Relaxed structures: ZrBrCl

Films of ZrBrCl with (100) faces were cut to different thicknesses. Each has the bulk's composition, and bare surfaces. Indices refer to the conventional cell of the ordered crystal (P4/nmm). The in-plane lattice was held at the bulk's, and all atoms relaxed.

The (100) surface of ZrBrCl (P4/nmm), 4.6 Å film, relaxed in PBE (Quantum ESPRESSO):
6
Lattice="4.6431 0 0 0 6.4449 0 0 0 15.3203" pbc="T T F"
Br 2.322 6.043 5.748
Cl 2.322 2.881 6.43
Zr 0 5.393 7.289
Zr 2.322 1.052 8.032
Cl 0 3.564 8.891
Br 0 0.401 9.572

The (100) surface of ZrBrCl (P4/nmm), 7.0 Å film, relaxed in PBE (Quantum ESPRESSO):
9
Lattice="4.6431 0 0 0 6.4449 0 0 0 17.6406" pbc="T T F"
Cl 2.322 3.183 6.437
Br 2.322 6.341 6.479
Zr 0 4.715 7.215
Br 0 0.26 8.82
Zr 2.322 1.973 8.82
Cl 0 2.942 8.82
Zr 0 4.715 10.426
Cl 2.322 3.183 11.203
Br 2.322 6.341 11.162

The (100) surface of ZrBrCl (P4/nmm), 9.3 Å film, relaxed in PBE (Quantum ESPRESSO):
12
Lattice="4.6431 0 0 0 6.4449 0 0 0 19.9609" pbc="T T F"
Cl 2.322 3.069 5.893
Br 2.322 6.218 6.433
Zr 0 3.857 7.098
Zr 2.322 1.836 8.186
Br 0 5.703 8.997
Cl 0 2.518 9.218
Cl 2.322 3.927 10.743
Br 2.322 0.742 10.964
Zr 0 4.609 11.775
Zr 2.322 2.587 12.863
Br 0 0.226 13.528
Cl 0 3.376 14.068

The (100) surface of ZrBrCl (P4/nmm), 11.6 Å film, relaxed in PBE (Quantum ESPRESSO):
15
Lattice="4.6431 0 0 0 6.4449 0 0 0 22.2812" pbc="T T F"
Cl 2.322 3.323 5.771
Br 2.322 0.073 6.159
Zr 0 3.961 6.978
Zr 2.322 2.018 7.971
Br 0 6.137 8.676
Cl 0 2.898 9.306
Br 2.322 0.683 11.141
Cl 2.322 4.003 11.141
Zr 0 5.038 11.141
Cl 0 2.898 12.975
Br 0 6.137 13.605
Zr 2.322 2.018 14.31
Zr 0 3.961 15.303
Br 2.322 0.073 16.122
Cl 2.322 3.323 16.511
